Relaxed crystal structures

Ge3Ir2S3 (R-3), relaxed in r2SCAN+rVV10:
{"group": "R-3", "cell": {"a": 11.745, "c": 7.247}, "sites": [["Ir", "3b", 0, 0, 0.5], ["Ir", "9d", 0.5, 0, 0.5], ["S", "18f", 0.1665, 0.9835, 0.329], ["Ge", "18f", 0.0665, 0.7947, 0.1325]]}

PtGe2S2 (R-3), relaxed in r2SCAN+rVV10:
{"group": "R-3", "cell": {"a": 11.957, "c": 7.173}, "sites": [["Pt", "9d", 0.5, 0, 0.5], ["S", "18f", 0.1761, 0.9817, 0.3327], ["Ge", "18f", 0.0706, 0.7948, 0.1478]]}

InGeS (P-3m1), relaxed in r2SCAN+rVV10:
{"group": "P-3m1", "cell": {"a": 3.924, "c": 11.354}, "sites": [["Ge", "2d", "1/3", "2/3", 0.0377], ["In", "2d", "1/3", "2/3", 0.2686], ["S", "2d", "1/3", "2/3", 0.6323]]}

InGe2S (P-3m1), relaxed in r2SCAN+rVV10:
{"group": "P-3m1", "cell": {"a": 3.956, "c": 14.541}, "sites": [["Ge", "2c", 0, 0, 0.0841], ["Ge", "2d", "1/3", "2/3", 0.1416], ["In", "2d", "1/3", "2/3", 0.3217], ["S", "2d", "1/3", "2/3", 0.6025]]}

In2Ge3SiS2 (P3m1), relaxed in r2SCAN+rVV10:
{"group": "P3m1", "cell": {"a": 3.928, "c": 14.502}, "sites": [["Si", "1a", 0, 0, 0.0825], ["Ge", "1b", "1/3", "2/3", 0.1366], ["In", "1b", "1/3", "2/3", 0.3174], ["S", "1c", "2/3", "1/3", 0.3946], ["Ge", "1a", 0, 0, 0.9175], ["Ge", "1c", "2/3", "1/3", 0.8588], ["In", "1c", "2/3", "1/3", 0.6784], ["S", "1b", "1/3", "2/3", 0.6012]]}

InGeS (P3m1), relaxed in r2SCAN+rVV10:
{"group": "P3m1", "cell": {"a": 3.958, "c": 11.594}, "sites": [["Ge", "1b", "1/3", "2/3", 0.0374], ["Ge", "1c", "2/3", "1/3", 0.9675], ["In", "1b", "1/3", "2/3", 0.2628], ["S", "1a", 0, 0, 0.3591], ["In", "1b", "1/3", "2/3", 0.6387], ["S", "1c", "2/3", "1/3", 0.7734]]}
